Relaxed structures from a DFT study of Ni(dmap) adsorbed on Ni-terminated δ-Ni2Si(100) (axes b < a < c)

They can include metastable forms and reference structures, such as a clean host or a free molecule. Learned potentials proposed many of the starting structures, and made any amorphous part.

A slab (C5H12NNi49OSi24), relaxed in rev-vdW-DF2 with the first 32 atoms held:
92
Lattice="10.2355 0 0 -0.551 10.2207 0 0 0 25" pbc="T T F"
Ni 0.311 1.679 6
Ni 7.85 4.234 6
Ni 5.154 6.789 6
Ni 2.457 9.344 6
Ni 4.737 0.949 6.646
Ni 2.041 3.504 6.646
Ni 9.58 6.059 6.646
Ni 6.883 8.614 6.646
Si 9.008 0.055 6.872
Si 6.311 2.61 6.872
Si 3.615 5.165 6.872
Si 0.918 7.72 6.872
Si 2.542 1.332 7.232
Si -0.155 3.887 7.232
Si 7.384 6.443 7.232
Si 4.687 8.998 7.232
Ni 8.507 2.226 7.459
Ni 5.81 4.782 7.459
Ni 3.114 7.337 7.459
Ni 0.417 9.892 7.459
Ni 6.777 0.401 8.104
Ni 4.081 2.956 8.104
Ni 1.384 5.511 8.104
Ni 8.923 8.067 8.104
Ni 0.762 2.154 8.508
Ni 8.3 4.709 8.508
Ni 5.604 7.264 8.508
Ni 2.907 9.819 8.508
Ni 9.268 0.329 9.154
Ni 6.571 2.884 9.154
Ni 3.874 5.439 9.154
Ni 1.178 7.994 9.154
Si 4.985 1.224 9.314
Si 2.299 3.769 9.416
Si 9.844 6.327 9.37
Si 7.154 8.892 9.372
Si 8.727 2.473 9.761
Si 6.034 5.036 9.787
Si 3.342 7.585 9.795
Si 0.653 10.12 9.772
Ni 7.626 6.696 9.937
Ni 4.931 9.25 9.909
Ni 2.781 1.567 9.987
Ni 0.076 4.135 9.974
Ni 7.163 0.85 10.517
Ni 1.817 5.94 10.535
Ni 9.363 8.478 10.532
Ni 4.482 3.418 10.565
Ni 0.336 1.708 10.919
Ni 7.888 4.295 11.03
Ni 5.23 6.89 11.032
Ni 2.52 9.424 11.086
Ni 4.72 0.977 11.541
Ni 9.558 6.032 11.615
Ni 6.917 8.653 11.617
Ni 2.02 3.385 11.675
Ni 8.458 2.198 12.136
Si 6.275 2.601 12.198
Ni 5.782 4.816 12.211
Ni 3.12 7.31 12.208
Si 4.69 9.02 12.229
Ni 0.378 9.844 12.174
Si -0.176 3.869 12.338
Si 3.536 5.084 12.261
Si 7.381 6.457 12.272
Si 0.874 7.648 12.27
Si 8.984 0.041 12.548
Si 2.52 1.229 12.502
Ni 6.741 0.419 12.89
Ni 1.369 5.486 12.895
Ni 8.915 8.041 12.927
Ni 4.164 2.983 12.982
Ni 0.388 1.827 13.287
O 3.283 1.509 14.06
H 3.056 9.245 15.115
N 0.642 1.87 15.304
H 1.976 3.526 15.28
H 0.746 10.099 15.254
C 3.077 1.106 15.422
H 4.982 0.089 15.502
H 8.808 2.255 15.538
H 9.26 0.531 15.599
H 0.268 3.928 15.568
C 1.608 0.821 15.733
C 3.376 10.101 15.73
C 1.061 3.204 15.794
C 9.559 1.543 15.902
H 3.425 1.955 16.036
H 1.534 0.693 16.833
H 3.293 9.826 16.793
H 1.231 3.178 16.888
H 9.619 1.593 17.007

A slab (C5H12NNi49OSi24), relaxed in rev-vdW-DF2 with the first 32 atoms held:
92
Lattice="10.2355 0 0 -0.551 10.2207 0 0 0 25" pbc="T T F"
Ni 0.311 1.679 6
Ni 7.85 4.234 6
Ni 5.154 6.789 6
Ni 2.457 9.344 6
Ni 4.737 0.949 6.646
Ni 2.041 3.504 6.646
Ni 9.58 6.059 6.646
Ni 6.883 8.614 6.646
Si 9.008 0.055 6.872
Si 6.311 2.61 6.872
Si 3.615 5.165 6.872
Si 0.918 7.72 6.872
Si 2.542 1.332 7.232
Si -0.155 3.887 7.232
Si 7.384 6.443 7.232
Si 4.687 8.998 7.232
Ni 8.507 2.226 7.459
Ni 5.81 4.782 7.459
Ni 3.114 7.337 7.459
Ni 0.417 9.892 7.459
Ni 6.777 0.401 8.104
Ni 4.081 2.956 8.104
Ni 1.384 5.511 8.104
Ni 8.923 8.067 8.104
Ni 0.762 2.154 8.508
Ni 8.3 4.709 8.508
Ni 5.604 7.264 8.508
Ni 2.907 9.819 8.508
Ni 9.268 0.329 9.154
Ni 6.571 2.884 9.154
Ni 3.874 5.439 9.154
Ni 1.178 7.994 9.154
Si 4.992 1.217 9.394
Si 2.305 3.772 9.358
Si 9.852 6.345 9.405
Si 7.137 8.892 9.354
Si 8.728 2.488 9.791
Si 6.051 5.019 9.795
Si 3.326 7.565 9.787
Si 0.637 10.121 9.765
Ni 0.087 4.143 9.932
Ni 7.625 6.696 9.933
Ni 2.765 1.581 9.959
Ni 4.929 9.234 9.958
Ni 7.191 0.857 10.53
Ni 4.511 3.39 10.529
Ni 1.839 5.889 10.537
Ni 9.271 8.522 10.554
Ni 2.529 9.405 10.924
Ni 0.335 1.718 11.04
Ni 7.975 4.374 11.05
Ni 5.161 6.819 11.048
Ni 4.706 0.916 11.641
Ni 2.013 3.458 11.598
Ni 6.843 8.574 11.595
Ni 9.654 6.177 11.664
Ni 0.401 9.804 12.112
Si 8.953 0.038 12.179
Ni 8.46 2.259 12.202
Ni 5.832 4.736 12.197
Si 3.589 5.117 12.232
Ni 3.011 7.313 12.213
Si 2.5 1.303 12.324
Si 6.223 2.517 12.341
Si -0.166 3.92 12.267
Si 7.385 6.442 12.272
Si 4.655 8.956 12.322
Ni 6.78 0.352 12.897
Ni 4.038 2.956 12.901
Ni 1.407 5.455 12.909
Si 0.877 7.72 12.973
Ni 8.784 8.124 13.01
Ni 2.589 9.511 13.327
O 0.006 7.806 14.516
H 0.128 9.828 14.961
H 3.797 1.413 15.358
N 2.673 9.596 15.375
H 4.782 9.799 15.397
H 2.047 1.143 15.542
H 4.19 8.117 15.479
C 0.234 8.856 15.483
C 3.039 0.775 15.834
C 4.013 9.143 15.828
H 1.975 7.682 15.928
C 1.655 8.729 16.042
H 8.407 8.752 16.093
C 9.404 8.724 16.556
H 3.145 0.83 16.935
H 4.075 9.179 16.933
H 9.51 7.769 17.094
H 1.662 8.971 17.123
H 9.478 9.55 17.279

A slab (C5H12NNi49OSi24), relaxed in rev-vdW-DF2 with the first 32 atoms held:
92
Lattice="10.2355 0 0 -0.551 10.2207 0 0 0 25" pbc="T T F"
Ni 0.311 1.679 6
Ni 7.85 4.234 6
Ni 5.154 6.789 6
Ni 2.457 9.344 6
Ni 4.737 0.949 6.646
Ni 2.041 3.504 6.646
Ni 9.58 6.059 6.646
Ni 6.883 8.614 6.646
Si 9.008 0.055 6.872
Si 6.311 2.61 6.872
Si 3.615 5.165 6.872
Si 0.918 7.72 6.872
Si 2.542 1.332 7.232
Si -0.155 3.887 7.232
Si 7.384 6.443 7.232
Si 4.687 8.998 7.232
Ni 8.507 2.226 7.459
Ni 5.81 4.782 7.459
Ni 3.114 7.337 7.459
Ni 0.417 9.892 7.459
Ni 6.777 0.401 8.104
Ni 4.081 2.956 8.104
Ni 1.384 5.511 8.104
Ni 8.923 8.067 8.104
Ni 0.762 2.154 8.508
Ni 8.3 4.709 8.508
Ni 5.604 7.264 8.508
Ni 2.907 9.819 8.508
Ni 9.268 0.329 9.154
Ni 6.571 2.884 9.154
Ni 3.874 5.439 9.154
Ni 1.178 7.994 9.154
Si 9.84 6.321 9.307
Si 4.992 1.227 9.369
Si 2.291 3.777 9.418
Si 7.146 8.9 9.374
Si 8.72 2.474 9.773
Si 6.046 5.022 9.797
Si 3.356 7.573 9.787
Si 0.651 10.125 9.761
Ni 7.622 6.699 9.913
Ni 4.927 9.252 9.938
Ni 2.777 1.578 9.967
Ni 0.066 4.139 9.992
Ni 7.163 0.862 10.532
Ni 4.487 3.411 10.535
Ni 9.348 8.479 10.517
Ni 1.825 5.937 10.564
Ni 0.337 1.702 10.921
Ni 5.25 6.868 11.034
Ni 2.515 9.383 11.03
Ni 7.93 4.305 11.086
Ni 9.612 6.054 11.528
Ni 4.709 0.926 11.615
Ni 6.92 8.646 11.619
Ni 1.921 3.478 11.678
Ni 0.392 9.839 12.138
Ni 8.453 2.184 12.174
Ni 5.786 4.782 12.21
Si 7.41 6.443 12.239
Ni 3.148 7.309 12.213
Si 0.912 7.681 12.198
Si 2.518 1.315 12.32
Si 6.236 2.558 12.277
Si 3.542 5.082 12.258
Si 4.7 8.993 12.271
Si 8.996 0.03 12.546
Si 9.974 3.855 12.494
Ni 6.749 0.387 12.925
Ni 4.047 2.939 12.899
Ni 8.944 8.033 12.892
Ni 1.409 5.589 12.98
Ni 0.448 1.759 13.29
O -0.112 4.722 14.016
N 0.586 1.896 15.311
H 1.666 0.074 15.392
H 2.679 1.543 15.355
H 1.749 3.646 15.429
H 8.936 3.851 15.435
C 9.945 4.297 15.376
H 9.556 0.238 15.633
H 8.705 1.792 15.559
C 1.759 1.103 15.763
C 0.773 3.289 15.801
C 9.61 1.295 15.924
H 9.272 6.281 15.88
C -0.231 5.546 16.242
H 0.771 6.002 16.185
H 1.809 1.098 16.869
H 0.815 3.261 16.909
H 9.665 1.371 17.028
H 9.781 5.308 17.293

A slab (C5H12NNi49OSi24), relaxed in rev-vdW-DF2 with the first 32 atoms held:
92
Lattice="10.2355 0 0 -0.551 10.2207 0 0 0 25" pbc="T T F"
Ni 0.311 1.679 6
Ni 7.85 4.234 6
Ni 5.154 6.789 6
Ni 2.457 9.344 6
Ni 4.737 0.949 6.646
Ni 2.041 3.504 6.646
Ni 9.58 6.059 6.646
Ni 6.883 8.614 6.646
Si 9.008 0.055 6.872
Si 6.311 2.61 6.872
Si 3.615 5.165 6.872
Si 0.918 7.72 6.872
Si 2.542 1.332 7.232
Si -0.155 3.887 7.232
Si 7.384 6.443 7.232
Si 4.687 8.998 7.232
Ni 8.507 2.226 7.459
Ni 5.81 4.782 7.459
Ni 3.114 7.337 7.459
Ni 0.417 9.892 7.459
Ni 6.777 0.401 8.104
Ni 4.081 2.956 8.104
Ni 1.384 5.511 8.104
Ni 8.923 8.067 8.104
Ni 0.762 2.154 8.508
Ni 8.3 4.709 8.508
Ni 5.604 7.264 8.508
Ni 2.907 9.819 8.508
Ni 9.268 0.329 9.154
Ni 6.571 2.884 9.154
Ni 3.874 5.439 9.154
Ni 1.178 7.994 9.154
Si 2.294 3.777 9.317
Si 5.007 1.226 9.378
Si 9.834 6.328 9.389
Si 7.146 8.881 9.376
Si 8.738 2.454 9.771
Si 6.032 5.025 9.764
Si 3.338 7.591 9.787
Si 0.644 10.14 9.795
Ni 2.784 1.582 9.919
Ni 4.925 9.247 9.941
Ni 0.088 4.13 9.965
Ni 7.613 6.688 9.976
Ni 7.209 0.801 10.527
Ni 4.471 3.402 10.518
Ni 9.352 8.497 10.537
Ni 1.791 5.976 10.56
Ni 7.886 4.267 10.931
Ni 5.19 6.84 11.032
Ni 2.524 9.44 11.038
Ni 0.368 1.762 11.081
Ni 2.022 3.535 11.542
Ni 4.761 0.984 11.624
Ni 9.571 5.973 11.642
Ni 6.859 8.567 11.623
Ni 5.767 4.746 12.143
Si 2.535 1.359 12.246
Ni 8.45 2.158 12.165
Si 3.585 5.153 12.191
Ni 3.088 7.366 12.212
Ni 0.413 9.875 12.214
Si 0.848 7.653 12.254
Si 4.68 9.006 12.273
Si 8.402 10.188 12.271
Si 10.016 3.806 12.381
Si 7.379 6.399 12.354
Si 6.272 2.583 12.56
Ni 6.762 0.363 12.926
Ni 4.033 2.977 12.896
Ni 8.911 8.031 12.902
Ni 1.478 5.542 12.976
Ni 7.894 4.325 13.322
O 0.431 4.152 13.981
H 0.791 2.292 14.8
C 0.443 3.292 15.128
H 8.803 2.193 15.236
N 8.264 4.203 15.331
H 9.613 5.842 15.354
H 6.635 2.871 15.611
C 9.231 3.114 15.66
H 2.434 3.896 15.667
H 6.218 4.604 15.698
H 7.917 6.247 15.714
C 8.711 5.507 15.877
C 6.97 3.852 15.97
C 1.439 3.842 16.134
H 1.162 4.849 16.477
H 9.273 3 16.762
H 1.501 3.176 17.008
H 8.911 5.42 16.963
H 7.082 3.822 17.072
